Relaxed surfaces of CoNi2Cu4 (I4/mmm)

Miller indices refer to the conventional cell with roughly a = 2.5 Å, c = 24.9 Å. A slab's termination, or an adsorbate's site, needn't be the most stable one. Unless it was free, the lattice is the bulk crystal's, which may come from another functional.

A (001) slab (2 Co, 8 Cu and 4 Ni atoms), relaxed in r2SCAN with the first 10 atoms held:
14
Lattice="2.5036 0 0 0 2.5036 0 0 0 37.0251" pbc="T T F"
Co 0 0 10.53
Ni 1.252 1.252 12.208
Cu 0 0 13.991
Cu 1.252 1.252 15.798
Cu 0 0 17.609
Cu 1.252 1.252 19.416
Ni 0 0 21.199
Co 1.252 1.252 22.877
Ni 0 0 24.554
Cu 1.252 1.252 26.337
Cu 0 0 7.114
Ni 1.252 1.252 8.844
Cu 0 0 28.151
Cu 1.252 1.252 29.911

A (001) slab with H added as an adsorbate (8 Co, 32 Cu, 1 H and 16 Ni atoms, net moment 0.2 μB), relaxed in r2SCAN with the first 48 atoms held:
57
Lattice="5.0071 0 0 0 5.0071 0 0 0 37.0251" pbc="T T F"
Cu 1.252 1.252 5.864
Cu 3.755 1.252 5.864
Cu 1.252 3.755 5.864
Cu 3.755 3.755 5.864
Cu 0 0 7.624
Cu 2.504 0 7.624
Cu 0 2.504 7.624
Cu 2.504 2.504 7.624
Cu 1.252 1.252 9.438
Cu 3.755 1.252 9.438
Cu 1.252 3.755 9.438
Cu 3.755 3.755 9.438
Ni 0 0 11.221
Ni 2.504 0 11.221
Ni 0 2.504 11.221
Ni 2.504 2.504 11.221
Co 1.252 1.252 12.898
Co 3.755 1.252 12.898
Co 1.252 3.755 12.898
Co 3.755 3.755 12.898
Ni 0 0 14.576
Ni 2.504 0 14.576
Ni 0 2.504 14.576
Ni 2.504 2.504 14.576
Cu 1.252 1.252 16.359
Cu 3.755 1.252 16.359
Cu 1.252 3.755 16.359
Cu 3.755 3.755 16.359
Cu 0 0 18.166
Cu 2.504 0 18.166
Cu 0 2.504 18.166
Cu 2.504 2.504 18.166
Cu 1.252 1.252 19.977
Cu 3.755 1.252 19.977
Cu 1.252 3.755 19.977
Cu 3.755 3.755 19.977
Cu 0 0 21.784
Cu 2.504 0 21.784
Cu 0 2.504 21.784
Cu 2.504 2.504 21.784
Ni 1.252 1.252 23.567
Ni 3.755 1.252 23.567
Ni 1.252 3.755 23.567
Ni 3.755 3.755 23.567
Co 0 0 25.245
Co 2.504 0 25.245
Co 0 2.504 25.245
Co 2.504 2.504 25.245
Ni 1.252 1.252 26.918
Ni 3.755 1.252 26.91
Ni 1.252 3.755 26.91
Ni 3.755 3.755 26.964
Cu 0 0 28.684
Cu 2.503 0 28.684
Cu 0 2.503 28.684
Cu 2.503 2.503 28.684
H 1.252 1.252 29.178

A (001) slab with H added as an adsorbate (8 Co, 32 Cu, 1 H and 16 Ni atoms, net moment 0.2 μB), relaxed in r2SCAN with the first 48 atoms held:
57
Lattice="5.0071 0 0 0 5.0071 0 0 0 37.0251" pbc="T T F"
Cu 1.252 1.252 5.864
Cu 3.755 1.252 5.864
Cu 1.252 3.755 5.864
Cu 3.755 3.755 5.864
Cu 0 0 7.624
Cu 2.504 0 7.624
Cu 0 2.504 7.624
Cu 2.504 2.504 7.624
Cu 1.252 1.252 9.438
Cu 3.755 1.252 9.438
Cu 1.252 3.755 9.438
Cu 3.755 3.755 9.438
Ni 0 0 11.221
Ni 2.504 0 11.221
Ni 0 2.504 11.221
Ni 2.504 2.504 11.221
Co 1.252 1.252 12.898
Co 3.755 1.252 12.898
Co 1.252 3.755 12.898
Co 3.755 3.755 12.898
Ni 0 0 14.576
Ni 2.504 0 14.576
Ni 0 2.504 14.576
Ni 2.504 2.504 14.576
Cu 1.252 1.252 16.359
Cu 3.755 1.252 16.359
Cu 1.252 3.755 16.359
Cu 3.755 3.755 16.359
Cu 0 0 18.166
Cu 2.504 0 18.166
Cu 0 2.504 18.166
Cu 2.504 2.504 18.166
Cu 1.252 1.252 19.977
Cu 3.755 1.252 19.977
Cu 1.252 3.755 19.977
Cu 3.755 3.755 19.977
Cu 0 0 21.784
Cu 2.504 0 21.784
Cu 0 2.504 21.784
Cu 2.504 2.504 21.784
Ni 1.252 1.252 23.567
Ni 3.755 1.252 23.567
Ni 1.252 3.755 23.567
Ni 3.755 3.755 23.567
Co 0 0 25.245
Co 2.504 0 25.245
Co 0 2.504 25.245
Co 2.504 2.504 25.245
Ni 1.236 1.252 26.938
Ni 3.771 1.252 26.938
Ni 1.259 3.755 26.908
Ni 3.748 3.755 26.908
Cu 2.504 0.006 28.651
Cu 0 2.516 28.711
Cu 2.504 2.497 28.651
Cu 0 4.995 28.711
H 0 3.755 29.76

A (001) slab with S added as an adsorbate (8 Co, 32 Cu, 16 Ni and 1 S atoms, net moment 0.1 μB), relaxed in r2SCAN with the first 48 atoms held:
57
Lattice="5.0071 0 0 0 5.0071 0 0 0 37.0251" pbc="T T F"
Cu 0 0 5.864
Cu 2.504 0 5.864
Cu 0 2.504 5.864
Cu 2.504 2.504 5.864
Ni 1.252 1.252 7.594
Ni 3.755 1.252 7.594
Ni 1.252 3.755 7.594
Ni 3.755 3.755 7.594
Co 0 0 9.28
Co 2.504 0 9.28
Co 0 2.504 9.28
Co 2.504 2.504 9.28
Ni 1.252 1.252 10.958
Ni 3.755 1.252 10.958
Ni 1.252 3.755 10.958
Ni 3.755 3.755 10.958
Cu 0 0 12.741
Cu 2.504 0 12.741
Cu 0 2.504 12.741
Cu 2.504 2.504 12.741
Cu 1.252 1.252 14.548
Cu 3.755 1.252 14.548
Cu 1.252 3.755 14.548
Cu 3.755 3.755 14.548
Cu 0 0 16.359
Cu 2.504 0 16.359
Cu 0 2.504 16.359
Cu 2.504 2.504 16.359
Cu 1.252 1.252 18.166
Cu 3.755 1.252 18.166
Cu 1.252 3.755 18.166
Cu 3.755 3.755 18.166
Ni 0 0 19.949
Ni 2.504 0 19.949
Ni 0 2.504 19.949
Ni 2.504 2.504 19.949
Co 1.252 1.252 21.627
Co 3.755 1.252 21.627
Co 1.252 3.755 21.627
Co 3.755 3.755 21.627
Ni 0 0 23.304
Ni 2.504 0 23.304
Ni 0 2.504 23.304
Ni 2.504 2.504 23.304
Cu 1.252 1.252 25.087
Cu 3.755 1.252 25.087
Cu 1.252 3.755 25.087
Cu 3.755 3.755 25.087
Cu 0 0 26.852
Cu 2.504 0 26.891
Cu 0 2.504 26.891
Cu 2.504 2.504 26.953
Cu 1.267 1.267 28.705
Cu 3.74 1.267 28.705
Cu 1.267 3.74 28.705
Cu 3.74 3.74 28.705
S 0 0 30.076

A (001) slab with S added as an adsorbate (8 Co, 32 Cu, 16 Ni and 1 S atoms, net moment 0.5 μB), relaxed in r2SCAN with the first 48 atoms held:
57
Lattice="5.0071 0 0 0 5.0071 0 0 0 37.0251" pbc="T T F"
Cu 1.252 1.252 5.864
Cu 3.755 1.252 5.864
Cu 1.252 3.755 5.864
Cu 3.755 3.755 5.864
Cu 0 0 7.624
Cu 2.504 0 7.624
Cu 0 2.504 7.624
Cu 2.504 2.504 7.624
Cu 1.252 1.252 9.438
Cu 3.755 1.252 9.438
Cu 1.252 3.755 9.438
Cu 3.755 3.755 9.438
Ni 0 0 11.221
Ni 2.504 0 11.221
Ni 0 2.504 11.221
Ni 2.504 2.504 11.221
Co 1.252 1.252 12.898
Co 3.755 1.252 12.898
Co 1.252 3.755 12.898
Co 3.755 3.755 12.898
Ni 0 0 14.576
Ni 2.504 0 14.576
Ni 0 2.504 14.576
Ni 2.504 2.504 14.576
Cu 1.252 1.252 16.359
Cu 3.755 1.252 16.359
Cu 1.252 3.755 16.359
Cu 3.755 3.755 16.359
Cu 0 0 18.166
Cu 2.504 0 18.166
Cu 0 2.504 18.166
Cu 2.504 2.504 18.166
Cu 1.252 1.252 19.977
Cu 3.755 1.252 19.977
Cu 1.252 3.755 19.977
Cu 3.755 3.755 19.977
Cu 0 0 21.784
Cu 2.504 0 21.784
Cu 0 2.504 21.784
Cu 2.504 2.504 21.784
Ni 1.252 1.252 23.567
Ni 3.755 1.252 23.567
Ni 1.252 3.755 23.567
Ni 3.755 3.755 23.567
Co 0 0 25.245
Co 2.504 0 25.245
Co 0 2.504 25.245
Co 2.504 2.504 25.245
Ni 1.252 1.252 26.907
Ni 3.755 1.252 26.915
Ni 1.252 3.755 26.915
Ni 3.755 3.755 26.989
Cu 2.522 2.522 28.716
Cu 4.988 2.522 28.716
Cu 2.522 4.988 28.716
Cu 4.988 4.988 28.716
S 1.252 1.252 30.066
